Relaxed point defects in Ba4Ta2O9 (P321)

Each is one defect in a periodic cell, named by the atoms that it adds and removes. Nearby atoms may have rearranged, and its site needn't be the most stable one. Unless it was free, the lattice is the bulk crystal's, which may come from another functional.

Ba in place of one O atom (Ba25O53Ta12, charge -1, atomic moments summing to 0.6 μB), loosely relaxed in r2SCAN:
90
Lattice="10.2973 0 0 5.1487 8.9178 0 0 0 16.9613" pbc="T T T"
O 6.12 1.557 0.188
O 3.452 2.806 0.2
O 5.887 4.483 0.201
Ta 10.306 5.937 0.573
O 1.694 0.143 1.864
O 9.318 1.425 1.892
O 4.384 7.392 1.885
O 9.348 4.611 2.014
O 11.961 5.798 2.013
O 9.548 7.418 2.009
Ba 11.887 3.03 2.12
Ba 6.974 6.036 2.14
Ba 12.022 8.792 2.127
Ta 10.291 0.003 2.72
Ta 10.288 5.963 3.338
O 6.137 1.628 3.951
O 3.477 2.873 3.968
O 5.864 4.549 4.002
Ba 3.316 0.037 4.149
O 11.026 1.326 4.205
Ba 8.65 2.872 4.169
Ba 13.722 6.042 4.236
O 5.939 7.65 4.218
O 13.946 8.876 4.23
O 11.001 4.433 4.337
O 11.037 7.463 4.345
Ta 5.164 2.996 4.807
Ta 0.019 0.024 5.714
Ba 6.909 0.209 6.266
O 4.494 1.598 6.319
Ba 1.886 2.879 6.256
O 6.692 3.097 6.343
O 4.306 4.236 6.348
Ba 6.578 5.888 6.332
Ba 10.209 5.94 6.337
O 9.514 1.55 6.541
O 6.89 8.87 6.542
O 14.585 7.498 6.585
Ta 5.141 2.966 7.842
O 10.959 4.357 8.403
Ba 13.636 5.864 8.437
O 8.531 6.106 8.405
O 11.223 7.381 8.403
Ba 3.499 0.022 8.505
Ba 8.517 3.022 8.503
O 6.128 1.571 8.681
O 3.438 2.797 8.678
O 5.845 4.504 8.703
Ta 10.265 5.943 9.326
O 1.703 0.106 10.401
O 9.335 1.445 10.407
O 4.343 7.392 10.391
Ba 11.872 3.037 10.667
O 9.383 4.643 10.743
O 11.837 5.829 10.719
Ba 6.956 6.018 10.671
O 9.582 7.357 10.739
Ba 12.004 8.763 10.664
Ta 15.427 8.915 11.218
Ta 10.277 5.943 12.252
O 6.072 1.563 12.455
O 3.449 2.866 12.468
O 5.885 4.488 12.473
Ba 3.286 0.003 12.731
O 11.032 1.299 12.717
Ba 8.633 2.851 12.741
Ba 13.784 6.053 12.726
O 5.884 7.619 12.707
O 13.933 8.917 12.715
O 11.239 7.348 13.047
O 11.031 4.418 13.05
O 8.589 6.068 13.065
Ta 5.139 2.966 13.296
Ta 15.435 8.915 14.207
Ba 6.874 0.158 14.811
O 4.473 1.582 14.808
Ba 1.847 2.874 14.811
O 6.675 3.071 14.808
O 4.283 4.234 14.824
Ba 6.7 5.87 14.817
O 9.513 1.526 15.038
O 14.495 7.472 15.023
O 6.854 8.814 15.028
Ta 5.144 2.958 16.32
O 11.014 4.369 16.683
O 8.603 6.092 16.666
O 11.309 7.343 16.694
Ba 8.531 3.067 16.932
Ba 3.398 5.871 16.946
Ba 8.662 8.892 16.921

Ba in place of one O atom (Ba25O53Ta12, charge -3, atomic moments summing to 0.4 μB), loosely relaxed in r2SCAN:
90
Lattice="10.2973 0 0 5.1487 8.9178 0 0 0 16.9613" pbc="T T T"
O 6.126 1.569 0.185
O 3.458 2.802 0.198
O 5.877 4.49 0.197
Ta 10.315 5.934 0.66
O 1.675 0.123 1.861
O 9.312 1.414 1.87
O 4.384 7.38 1.898
O 9.277 4.569 2.044
Ba 11.888 3.008 2.131
O 12.049 5.728 2.057
Ba 6.974 6.058 2.126
O 9.516 7.475 2.067
Ba 12.015 8.807 2.132
Ta 10.282 0.011 2.726
Ta 10.289 5.947 3.277
O 6.065 1.631 3.958
O 3.453 2.93 3.984
O 5.879 4.562 3.987
Ba 3.343 0.008 4.224
O 10.994 1.318 4.208
Ba 8.621 2.906 4.167
Ba 13.744 6.056 4.173
O 5.905 7.653 4.247
O 13.904 8.892 4.203
O 11.016 4.396 4.339
O 11.187 7.397 4.315
Ta 5.141 3.039 4.815
Ta 10.229 0.026 5.72
Ba 6.821 0.23 6.26
O 4.45 1.657 6.323
Ba 1.867 2.813 6.28
O 6.646 3.124 6.335
O 4.259 4.292 6.348
Ba 6.676 5.959 6.346
Ba 10.368 5.929 6.363
O 9.408 1.56 6.513
O 1.604 0.056 6.611
O 14.454 7.5 6.563
Ta 5.125 2.995 7.84
O 10.991 4.313 8.406
O 8.58 6.059 8.395
O 11.31 7.35 8.409
Ba 8.703 8.867 8.447
Ba 8.515 3.065 8.502
Ba 13.673 5.882 8.509
O 6.109 1.593 8.67
O 3.435 2.834 8.682
O 5.846 4.526 8.706
Ta 10.299 5.924 9.435
O 1.692 0.069 10.388
O 9.336 1.416 10.398
O 4.365 7.369 10.411
Ba 11.877 3.01 10.653
O 9.308 4.533 10.709
O 11.995 5.775 10.699
Ba 6.987 6.028 10.667
O 9.576 7.476 10.705
Ba 12.009 8.771 10.658
Ta 15.436 8.906 11.227
Ta 10.29 5.938 12.101
O 6.089 1.577 12.451
O 3.457 2.842 12.463
O 5.867 4.492 12.456
O 8.788 0 12.729
O 0.746 1.284 12.718
Ba 8.656 2.874 12.733
Ba 13.752 6.05 12.742
O 5.881 7.61 12.727
Ba 8.46 8.892 12.716
O 11.031 4.399 12.991
O 8.587 6.07 12.993
O 11.257 7.348 12.991
Ta 5.143 2.969 13.289
Ta 15.439 8.911 14.215
Ba 6.858 0.12 14.792
O 4.483 1.579 14.807
Ba 1.823 2.902 14.791
O 6.677 3.083 14.803
O 4.278 4.232 14.817
Ba 6.756 5.874 14.792
O 9.531 1.533 15.041
O 14.489 7.485 15.046
O 6.855 8.804 15.042
Ta 5.144 2.961 16.312
O 11.008 4.343 16.721
O 8.59 6.11 16.708
O 11.337 7.358 16.759
Ba 8.544 3.093 16.92
Ba 13.673 5.861 16.942
Ba 8.678 8.875 16.934

Ta in place of one O atom (Ba24O53Ta13, charge +1, atomic moments summing to 1.2 μB), loosely relaxed in r2SCAN:
90
Lattice="10.2973 0 0 5.1487 8.9178 0 0 0 16.9613" pbc="T T T"
Ba 8.659 8.899 -0.001
O 6.124 1.572 0.194
O 3.431 2.807 0.197
O 5.847 4.512 0.181
Ta 10.319 5.941 0.761
O 1.684 0.143 1.86
O 9.3 1.427 1.871
O 4.364 7.377 1.874
Ba 6.92 6.03 2.124
Ba 11.882 3.042 2.167
Ba 11.994 8.792 2.17
O 9.407 4.632 2.287
O 11.8 5.849 2.25
O 9.588 7.381 2.305
Ta 10.27 0.007 2.695
Ta 10.113 5.964 3.731
O 5.904 1.48 3.999
O 3.422 3.058 4.012
O 6.028 4.425 3.969
Ba 3.264 0.109 4.212
O 11.012 1.319 4.188
Ba 8.597 2.818 4.232
Ba 13.749 6.052 4.246
O 5.908 7.63 4.19
O 13.917 8.9 4.192
Ta 5.134 3.003 4.825
O 10.769 4.49 4.945
O 11.284 7.11 4.904
Ta 15.429 8.914 5.696
Ba 6.748 5.892 6.226
Ba 6.885 0.242 6.307
Ba 1.878 2.811 6.335
O 6.668 3.048 6.326
O 4.34 4.283 6.341
O 4.43 1.652 6.36
Ta 10.354 5.96 6.39
O 9.479 1.508 6.53
O 14.521 7.472 6.524
O 6.836 8.873 6.536
Ta 5.153 3 7.845
O 10.876 4.425 8.006
O 8.764 6.131 7.96
O 11.244 7.276 8.027
Ba 8.527 3.027 8.432
Ba 3.448 5.901 8.414
Ba 8.664 8.916 8.397
O 6.082 1.566 8.691
O 3.451 2.929 8.697
O 5.955 4.525 8.663
Ta 10.32 5.942 9.152
O 1.721 0.101 10.386
O 9.347 1.437 10.393
O 4.379 7.379 10.395
O 9.446 4.654 10.542
O 11.857 5.847 10.514
O 9.594 7.313 10.527
Ba 11.915 3.011 10.635
Ba 6.955 6.015 10.64
Ba 12.026 8.812 10.634
Ta 0.004 0.001 11.213
Ta 10.289 5.94 12.105
O 6.111 1.581 12.458
O 3.457 2.828 12.461
O 5.868 4.51 12.461
Ba 3.292 0.007 12.705
O 11.042 1.305 12.713
Ba 8.645 2.842 12.713
Ba 3.502 6.063 12.709
O 5.907 7.621 12.712
O 13.942 8.912 12.714
O 11.103 4.46 12.912
O 8.615 6 12.936
O 11.191 7.382 12.897
Ta 5.147 2.974 13.29
Ta 15.442 8.916 14.212
Ba 6.855 0.152 14.791
O 4.473 1.585 14.809
Ba 1.845 2.897 14.79
O 6.675 3.08 14.81
O 4.275 4.239 14.811
Ba 6.731 5.862 14.802
O 9.517 1.54 15.032
O 14.496 7.47 15.028
O 6.869 8.818 15.028
Ta 5.13 2.96 16.315
O 11.022 4.425 16.834
O 11.237 7.346 16.838
Ba 13.677 5.872 16.949
O 8.604 6.076 16.889
Ba 8.522 3.063 16.958

Ta in place of one O atom (Ba24O53Ta13, charge +3), loosely relaxed in r2SCAN:
90
Lattice="10.2973 0 0 5.1487 8.9178 0 0 0 16.9613" pbc="T T T"
O 11.189 7.368 -0.001
O 6.157 1.59 0.194
O 3.441 2.769 0.178
O 5.821 4.533 0.181
Ta 10.299 5.909 0.782
O 9.304 1.393 1.845
O 1.723 0.161 1.853
O 4.434 7.354 1.855
Ba 11.955 2.967 2.099
Ba 6.887 5.997 2.094
Ba 12.03 8.831 2.142
O 9.503 4.621 2.362
O 11.827 5.907 2.395
O 9.497 7.254 2.49
Ta 0.011 0 2.675
Ta 10.276 5.921 3.728
O 5.871 1.45 4
O 3.427 3.131 3.997
O 6.113 4.399 3.996
Ba 3.258 0.12 4.231
O 11.019 1.339 4.169
Ba 8.538 2.735 4.172
Ba 3.62 6.073 4.21
O 5.963 7.634 4.175
O 13.947 8.877 4.174
Ta 5.133 2.996 4.827
O 11.484 6.905 5.031
O 10.28 4.478 5.104
Ta 10.301 0.017 5.687
Ba 6.907 0.255 6.307
O 4.411 1.669 6.336
Ba 1.855 2.866 6.283
O 6.657 3.04 6.332
O 4.342 4.299 6.324
Ba 6.658 5.885 6.285
Ta 10.301 6.03 6.444
O 1.711 0.015 6.515
O 9.451 1.49 6.518
O 4.309 7.453 6.515
Ta 5.137 3.003 7.838
O 10.773 4.479 7.897
O 8.763 6.264 7.864
O 11.33 7.202 7.932
Ba 8.519 2.985 8.45
Ba 3.472 5.926 8.441
Ba 3.444 0.087 8.455
O 6.029 1.543 8.674
O 3.413 2.966 8.655
O 5.962 4.517 8.653
Ta 10.308 5.964 9.151
O 1.708 0.141 10.406
O 9.318 1.433 10.403
O 4.393 7.376 10.405
O 9.461 4.664 10.475
O 11.835 5.874 10.469
O 9.576 7.327 10.458
Ba 12.023 8.841 10.648
Ba 11.921 3.006 10.656
Ba 6.925 6.016 10.656
Ta 10.287 0.009 11.229
Ta 10.287 5.944 12.087
O 6.135 1.597 12.465
O 3.455 2.801 12.461
O 5.841 4.523 12.465
Ba 3.284 0.006 12.714
O 11.023 1.315 12.725
Ba 8.641 2.845 12.724
Ba 13.798 6.071 12.716
O 5.91 7.63 12.721
O 13.935 8.902 12.722
O 11.122 4.484 12.889
O 8.605 5.965 12.892
O 11.143 7.403 12.875
Ta 5.142 2.974 13.286
Ta 15.441 8.915 14.22
Ba 6.853 0.154 14.775
O 4.485 1.581 14.81
Ba 1.855 2.891 14.768
O 6.677 3.088 14.815
O 4.272 4.235 14.811
Ba 6.722 5.858 14.775
O 9.511 1.539 15.035
O 14.49 7.468 15.03
O 6.869 8.819 15.035
Ta 5.143 2.962 16.305
Ba 8.529 3.021 16.921
O 11.076 4.449 16.88
Ba 3.397 5.88 16.918
O 8.616 6.024 16.923
Ba 8.659 8.906 16.919

Ta in place of one O atom (Ba24O53Ta13, charge +5), loosely relaxed in r2SCAN:
90
Lattice="10.2973 0 0 5.1487 8.9178 0 0 0 16.9613" pbc="T T T"
O 6.161 1.609 0.181
O 3.434 2.779 0.181
O 5.812 4.55 0.189
Ta 10.225 5.959 0.597
O 1.738 0.143 1.879
O 9.343 1.434 1.882
O 4.43 7.364 1.87
Ba 6.936 0.017 2.057
Ba 1.694 2.934 2.083
Ba 6.853 5.994 2.068
O 9.504 4.698 2.333
O 9.622 7.288 2.319
O 11.946 5.895 2.476
Ta 0.016 0.001 2.694
Ta 10.396 5.954 3.493
O 5.993 1.47 3.992
O 3.472 3.032 3.997
O 6.09 4.441 4.014
Ba 3.285 0.13 4.213
O 11.028 1.329 4.196
Ba 8.611 2.762 4.248
O 5.984 7.624 4.188
O 13.95 8.854 4.192
Ba 3.741 6.033 4.26
Ta 5.186 2.971 4.825
O 10.676 4.659 5
O 10.475 7.222 5.048
Ta 0.028 0.002 5.706
Ba 6.909 0.242 6.316
O 4.457 1.631 6.322
Ba 1.941 2.804 6.311
O 6.692 3.022 6.337
O 4.36 4.262 6.333
Ba 6.654 5.851 6.366
O 9.512 1.507 6.526
Ta 10.275 5.897 6.49
O 14.563 7.46 6.516
O 6.893 8.859 6.516
Ta 5.153 2.97 7.846
O 10.89 4.557 7.882
O 8.796 6.11 7.94
O 11.061 7.224 7.928
Ba 3.447 5.897 8.42
Ba 3.469 0.054 8.474
Ba 8.52 2.955 8.467
O 6.091 1.527 8.662
O 3.431 2.875 8.654
O 5.928 4.502 8.668
Ta 10.291 5.966 9.328
O 1.717 0.112 10.398
O 9.328 1.434 10.396
O 4.375 7.37 10.38
O 9.438 4.658 10.505
O 11.852 5.871 10.454
O 9.583 7.301 10.559
Ba 11.943 2.966 10.671
Ba 6.871 5.994 10.677
Ba 12.04 8.87 10.682
Ta 15.436 8.912 11.209
Ta 10.262 5.947 12.218
O 6.112 1.582 12.476
O 3.441 2.808 12.474
O 5.838 4.513 12.468
Ba 3.257 0.026 12.74
O 11.024 1.307 12.707
Ba 8.627 2.829 12.728
Ba 13.798 6.067 12.72
O 5.892 7.623 12.707
O 13.928 8.907 12.702
O 11.109 4.455 12.904
O 11.178 7.374 12.944
O 8.597 5.969 12.991
Ta 5.132 2.971 13.291
Ta 10.277 0.005 14.201
Ba 6.859 0.181 14.77
O 4.47 1.592 14.82
Ba 1.85 2.883 14.766
O 6.663 3.093 14.818
O 4.264 4.243 14.819
Ba 6.653 5.869 14.767
O 9.493 1.545 15.016
O 14.478 7.477 15.018
O 6.849 8.837 15.023
Ta 5.136 2.983 16.299
O 8.577 6.04 16.768
Ba 3.471 0.05 16.876
Ba 8.521 2.993 16.879
O 11.055 4.453 16.876
Ba 3.408 5.894 16.89
O 11.214 7.364 16.871

Ta in place of one O atom (Ba24O53Ta13, charge +7), loosely relaxed in r2SCAN:
90
Lattice="10.2973 0 0 5.1487 8.9178 0 0 0 16.9613" pbc="T T T"
O 6.178 1.62 0.186
O 3.444 2.776 0.188
O 5.808 4.563 0.179
Ta 10.217 5.985 0.599
O 1.726 0.13 1.857
O 9.337 1.428 1.869
O 4.402 7.362 1.863
Ba 6.932 0.019 2.028
Ba 1.691 2.92 2.049
Ba 6.819 6.002 2.003
O 9.613 7.268 2.333
O 9.435 4.693 2.41
O 11.921 5.862 2.583
Ta 5.159 8.915 2.667
Ta 10.346 5.932 3.505
O 5.958 1.471 3.966
O 3.444 3.062 3.993
O 6.088 4.448 3.998
Ba 3.26 0.179 4.16
O 11.012 1.322 4.183
Ba 8.578 2.704 4.191
Ba 3.76 6.04 4.193
O 5.985 7.615 4.169
O 13.938 8.843 4.181
Ta 5.165 2.977 4.799
O 10.401 4.681 5.117
O 10.272 7.21 5.104
Ta 5.163 8.915 5.684
Ba 6.9 0.282 6.255
O 4.45 1.643 6.303
Ba 1.928 2.788 6.28
O 6.683 3.032 6.303
O 4.342 4.272 6.323
Ba 6.542 5.835 6.275
O 9.497 1.497 6.509
O 14.553 7.435 6.487
O 6.885 8.849 6.492
Ta 10.291 5.963 6.638
O 8.775 6.059 7.682
Ta 5.156 2.962 7.825
O 11.239 7.13 7.838
O 10.986 4.603 7.892
Ba 3.424 0.088 8.463
Ba 8.523 2.901 8.453
Ba 3.576 5.907 8.475
O 6.107 1.514 8.622
O 3.441 2.859 8.643
O 5.952 4.502 8.633
Ta 10.432 5.897 9.447
O 1.734 0.11 10.407
O 9.335 1.429 10.402
O 9.65 7.31 10.416
O 4.401 7.358 10.412
O 9.488 4.636 10.457
O 11.914 5.84 10.545
Ba 6.916 0.015 10.714
Ba 1.704 2.905 10.71
Ba 6.859 5.99 10.704
Ta 5.154 8.915 11.232
Ta 10.281 5.954 12.295
O 6.117 1.591 12.487
O 3.442 2.822 12.505
O 5.843 4.523 12.474
O 11.04 1.311 12.712
O 5.904 7.628 12.721
O 13.94 8.914 12.714
Ba 3.266 0.041 12.78
Ba 8.634 2.811 12.764
Ba 3.544 6.079 12.776
O 8.575 6.012 12.935
O 11.066 4.464 12.994
O 11.156 7.402 12.978
Ta 5.142 2.981 13.307
Ta 10.291 0.009 14.219
Ba 6.879 0.206 14.797
O 4.481 1.599 14.829
Ba 1.864 2.874 14.805
O 6.671 3.1 14.82
O 4.273 4.249 14.826
Ba 6.659 5.873 14.775
O 9.507 1.552 15.021
O 14.498 7.483 15.035
O 6.866 8.851 15.028
Ta 5.144 2.985 16.306
O 8.583 6.037 16.755
Ba 3.479 0.061 16.864
Ba 8.528 3.003 16.869
O 11.057 4.466 16.936
Ba 3.403 5.886 16.872
O 11.211 7.368 16.87

Ta in place of one O atom (Ba24O53Ta13, charge -1), loosely relaxed in r2SCAN:
90
Lattice="10.2973 0 0 5.1487 8.9178 0 0 0 16.9613" pbc="T T T"
Ba 8.542 3.09 0.01
Ba 13.667 5.872 0.007
Ba 8.688 8.892 0.021
O 6.132 1.593 0.199
O 3.448 2.848 0.159
O 5.872 4.524 0.178
Ta 10.313 5.949 0.807
O 9.319 1.371 1.821
O 1.691 0.065 1.865
O 4.406 7.319 1.899
Ba 11.88 2.978 2.111
O 11.91 5.907 2.099
O 9.364 4.618 2.174
Ba 6.98 6.029 2.181
Ba 11.992 8.76 2.175
O 9.649 7.306 2.42
Ta 15.425 8.894 2.707
Ta 10.224 5.788 3.831
O 3.478 2.892 3.929
O 6.007 1.483 4.027
O 5.972 4.429 3.977
O 10.983 1.284 4.172
Ba 8.578 2.844 4.185
O 11.222 4.244 4.231
Ba 13.726 6.02 4.209
O 5.911 7.619 4.247
O 13.899 8.858 4.171
Ba 3.277 0.034 4.3
Ta 5.122 2.962 4.816
O 11.345 7.027 5.03
Ta 10.257 0.023 5.7
Ba 6.639 5.87 6.23
Ba 6.908 0.268 6.334
Ba 1.773 2.945 6.266
O 4.279 4.295 6.313
O 4.421 1.686 6.361
O 6.649 3.082 6.351
Ta 9.949 6.457 6.383
O 9.43 1.561 6.48
O 1.61 0.083 6.605
O 14.489 7.511 6.558
Ta 5.132 3.01 7.842
O 8.696 5.87 7.978
O 11.332 7.322 8.132
Ba 3.496 0.056 8.407
Ba 8.53 3.06 8.417
O 11.067 4.228 8.415
Ba 3.41 5.894 8.432
O 6.095 1.607 8.704
O 3.451 2.879 8.705
O 5.864 4.572 8.665
Ta 10.393 5.883 9.086
O 1.705 0.049 10.418
O 9.349 1.43 10.398
O 4.352 7.378 10.411
O 9.609 7.302 10.481
Ba 11.895 3.013 10.648
O 9.398 4.672 10.603
O 11.87 5.848 10.596
Ba 6.999 6.035 10.608
Ba 12.001 8.779 10.612
Ta 15.431 8.91 11.23
Ta 10.273 5.951 12.075
O 6.097 1.585 12.443
O 5.899 4.51 12.439
O 3.461 2.869 12.473
Ba 3.295 0.009 12.702
O 8.784 0.009 12.731
O 11.045 1.298 12.725
Ba 8.648 2.849 12.695
Ba 13.785 6.071 12.709
O 5.878 7.613 12.741
O 8.598 6.097 12.933
O 11.175 7.403 12.892
O 11.038 4.47 12.955
Ta 5.159 2.992 13.278
Ta 10.293 0.008 14.226
Ba 6.843 0.141 14.79
O 4.487 1.598 14.802
Ba 1.843 2.923 14.79
O 6.69 3.091 14.797
O 4.299 4.261 14.794
Ba 6.753 5.882 14.81
O 9.532 1.56 15.037
O 6.871 8.825 15.041
O 14.478 7.498 15.052
Ta 5.154 2.978 16.304
O 11 4.459 16.783
O 11.152 7.413 16.827
O 8.583 6.162 16.905

Ta in place of one O atom (Ba24O53Ta13, charge -3), loosely relaxed in r2SCAN:
90
Lattice="10.2973 0 0 5.1487 8.9178 0 0 0 16.9613" pbc="T T T"
Ba 8.542 3.095 0.007
Ba 8.703 8.855 0.027
O 6.139 1.591 0.209
O 3.448 2.82 0.166
O 5.858 4.517 0.184
Ta 10.312 5.928 0.863
O 9.325 1.361 1.814
O 1.704 0.089 1.885
O 4.441 7.319 1.884
O 11.979 5.987 2.04
Ba 11.89 2.964 2.11
O 9.306 4.56 2.171
Ba 6.966 6.024 2.175
Ba 11.968 8.736 2.2
O 9.605 7.313 2.377
Ta 15.429 8.892 2.712
Ta 10.217 5.783 3.795
O 3.482 2.829 3.9
O 6.034 1.507 4.031
O 5.922 4.444 3.972
O 10.96 1.309 4.192
Ba 8.537 2.829 4.171
O 11.434 4.37 4.17
Ba 13.694 6.024 4.223
O 5.929 7.636 4.248
O 13.903 8.843 4.16
Ba 3.302 0.005 4.335
Ta 5.096 2.961 4.817
O 11.241 7.18 4.944
Ta 10.253 0.013 5.709
Ba 6.708 5.863 6.221
Ba 11.965 3.038 6.272
O 6.632 3.077 6.348
O 4.249 4.277 6.306
Ba 6.899 0.264 6.358
O 4.417 1.67 6.354
Ta 10.036 6.405 6.385
O 9.41 1.531 6.498
O 14.459 7.505 6.543
O 1.595 0.045 6.627
Ta 5.116 3.007 7.832
O 8.706 6.064 8.01
O 11.293 7.236 8.051
Ba 3.497 0.024 8.398
Ba 8.519 3.136 8.409
Ba 13.681 5.896 8.439
O 11.054 4.165 8.58
O 6.062 1.591 8.698
O 3.441 2.882 8.705
O 5.871 4.556 8.66
Ta 10.37 5.83 9.233
O 1.728 0.102 10.439
O 9.355 1.416 10.386
O 4.421 7.379 10.388
O 9.579 7.382 10.492
O 9.203 4.597 10.645
Ba 6.998 6.047 10.604
O 12.026 5.974 10.61
Ba 12 8.769 10.61
Ba 11.944 2.957 10.678
Ta 5.146 8.915 11.232
Ta 10.298 5.925 11.951
O 6.13 1.609 12.438
O 5.859 4.527 12.445
O 3.477 2.83 12.492
O 11.039 1.302 12.745
Ba 8.657 2.887 12.668
Ba 13.763 6.076 12.692
Ba 8.504 8.849 12.722
O 13.941 8.916 12.722
O 5.892 7.621 12.752
O 11.104 4.445 12.865
O 8.619 6.093 12.93
O 11.121 7.432 12.886
Ta 5.171 2.99 13.289
Ta 10.299 0.011 14.231
Ba 6.83 0.104 14.771
O 4.5 1.583 14.811
Ba 1.837 2.93 14.772
O 6.691 3.099 14.804
O 4.288 4.248 14.807
Ba 6.801 5.885 14.785
O 9.549 1.564 15.048
O 14.458 7.511 15.051
O 6.865 8.81 15.066
Ta 5.15 2.967 16.31
O 11.018 4.432 16.82
O 11.111 7.4 16.806
O 8.578 6.126 16.9
Ba 13.656 5.881 16.956

Ta in place of one O atom (Ba24O53Ta13, charge +2, atomic moments summing to 0.7 μB), loosely relaxed in r2SCAN:
90
Lattice="10.2973 0 0 5.1487 8.9178 0 0 0 16.9613" pbc="T T T"
O 6.162 1.586 0.186
O 3.453 2.774 0.182
O 5.844 4.525 0.191
Ta 10.329 5.969 0.777
O 9.315 1.389 1.837
O 1.72 0.15 1.857
O 4.427 7.351 1.856
Ba 11.931 2.979 2.096
Ba 6.944 6.014 2.128
Ba 12.021 8.807 2.128
O 11.799 5.943 2.307
O 9.6 7.309 2.344
O 9.489 4.578 2.365
Ta 5.152 8.91 2.679
Ta 10.207 5.875 3.753
O 5.859 1.441 3.991
O 3.408 3.117 3.999
O 6.073 4.389 3.981
Ba 3.273 0.059 4.21
O 11.013 1.329 4.176
Ba 8.523 2.723 4.163
Ba 3.553 6.07 4.204
O 5.953 7.626 4.177
O 13.939 8.869 4.175
Ta 5.115 2.983 4.819
O 11.4 6.937 5.04
O 10.243 4.471 5.159
Ta 0.003 0.004 5.685
Ba 6.691 5.876 6.239
Ba 6.907 0.245 6.305
O 4.409 1.652 6.335
Ba 1.846 2.853 6.286
O 6.652 3.036 6.321
O 4.336 4.288 6.324
O 9.447 1.472 6.529
Ta 10.311 6.033 6.488
O 4.307 7.437 6.51
O 6.858 8.909 6.517
Ta 5.137 2.998 7.831
O 8.749 6.195 7.912
O 10.801 4.459 7.969
O 11.311 7.24 7.981
Ba 3.458 0.064 8.442
Ba 8.521 3.004 8.446
Ba 3.448 5.916 8.428
O 5.953 4.519 8.644
O 6.044 1.548 8.668
O 3.42 2.942 8.659
Ta 10.309 5.958 9.176
O 1.712 0.142 10.397
O 9.327 1.441 10.397
O 4.391 7.385 10.396
O 9.44 4.665 10.532
O 11.847 5.858 10.504
O 9.575 7.341 10.492
Ba 12.024 8.828 10.638
Ba 11.913 3.019 10.652
Ba 6.937 6.021 10.657
Ta 10.292 0.014 11.221
Ta 10.285 5.949 12.101
O 6.125 1.605 12.45
O 3.457 2.832 12.461
O 5.857 4.529 12.468
Ba 3.292 0.013 12.708
O 11.036 1.319 12.718
Ba 8.647 2.852 12.718
Ba 13.796 6.079 12.712
O 5.91 7.634 12.712
O 13.942 8.917 12.716
O 11.103 4.482 12.917
O 8.608 6.007 12.922
O 11.171 7.403 12.878
Ta 5.147 2.983 13.286
Ta 10.3 0.007 14.213
Ba 6.861 0.16 14.771
O 4.49 1.591 14.803
Ba 1.855 2.909 14.782
O 6.683 3.093 14.81
O 4.282 4.244 14.816
Ba 6.733 5.867 14.791
O 9.525 1.548 15.035
O 14.504 7.475 15.026
O 6.875 8.824 15.029
Ta 5.155 2.966 16.309
O 11.212 7.371 16.837
Ba 8.55 3.068 16.938
O 11.082 4.449 16.893
Ba 13.687 5.876 16.927
O 8.613 6.03 16.927
Ba 8.67 8.903 16.925

Ta in place of one O atom (Ba24O53Ta13, charge +4, atomic moments summing to 0.8 μB), loosely relaxed in r2SCAN:
90
Lattice="10.2973 0 0 5.1487 8.9178 0 0 0 16.9613" pbc="T T T"
O 6.161 1.592 0.196
O 3.44 2.762 0.181
O 5.814 4.535 0.184
Ta 10.29 5.909 0.711
O 1.722 0.153 1.861
O 9.305 1.396 1.855
O 4.423 7.353 1.869
Ba 11.969 2.946 2.087
Ba 6.862 5.995 2.079
Ba 12.038 8.859 2.125
O 9.499 4.623 2.344
O 11.826 5.905 2.395
O 9.498 7.26 2.464
Ta 5.157 8.917 2.682
Ta 10.285 5.921 3.624
O 5.886 1.458 4.001
O 3.426 3.125 4.001
O 6.11 4.412 4.001
Ba 3.256 0.132 4.233
O 11.021 1.341 4.174
Ba 8.539 2.728 4.18
Ba 3.631 6.078 4.228
O 5.963 7.634 4.183
O 13.945 8.877 4.183
Ta 5.136 3 4.826
O 11.414 6.924 5.02
O 10.285 4.533 5.087
Ta 10.304 0.019 5.693
Ba 6.913 0.274 6.316
O 4.414 1.669 6.332
Ba 1.87 2.859 6.292
O 6.661 3.041 6.332
O 4.345 4.299 6.326
Ba 6.663 5.883 6.296
Ta 10.337 6.022 6.429
O 1.717 0.011 6.514
O 9.46 1.5 6.518
O 14.6 7.458 6.518
Ta 5.139 3.002 7.839
O 10.784 4.534 7.894
O 8.813 6.213 7.861
O 11.289 7.166 7.911
Ba 8.518 2.982 8.45
Ba 3.474 5.922 8.438
Ba 3.445 0.085 8.451
O 6.038 1.541 8.669
O 3.413 2.952 8.652
O 5.961 4.517 8.655
Ta 10.301 5.954 9.238
O 1.711 0.135 10.401
O 9.319 1.437 10.4
O 4.386 7.375 10.401
O 9.464 4.663 10.493
O 11.833 5.874 10.475
O 9.572 7.321 10.464
Ba 11.941 2.984 10.669
Ba 6.896 6.01 10.671
Ba 12.032 8.863 10.662
Ta 10.287 0.009 11.222
Ta 10.285 5.942 12.147
O 6.135 1.596 12.472
O 3.455 2.799 12.468
O 5.84 4.522 12.473
Ba 3.276 0.013 12.725
O 11.025 1.312 12.719
Ba 8.636 2.833 12.735
Ba 3.509 6.071 12.727
O 5.906 7.628 12.715
O 13.934 8.904 12.717
O 11.125 4.481 12.913
O 8.602 5.969 12.918
O 11.147 7.406 12.892
Ta 5.142 2.972 13.293
Ta 15.439 8.914 14.215
Ba 6.858 0.164 14.778
O 4.483 1.581 14.815
Ba 1.861 2.877 14.773
O 6.675 3.086 14.82
O 4.272 4.233 14.818
Ba 6.705 5.857 14.779
O 9.509 1.537 15.03
O 14.49 7.466 15.026
O 6.867 8.819 15.031
Ta 5.142 2.962 16.307
Ba 3.498 0.001 16.907
Ba 8.524 3.003 16.907
O 11.08 4.445 16.856
Ba 3.409 5.882 16.907
O 8.608 6.017 16.887
O 11.189 7.367 16.934
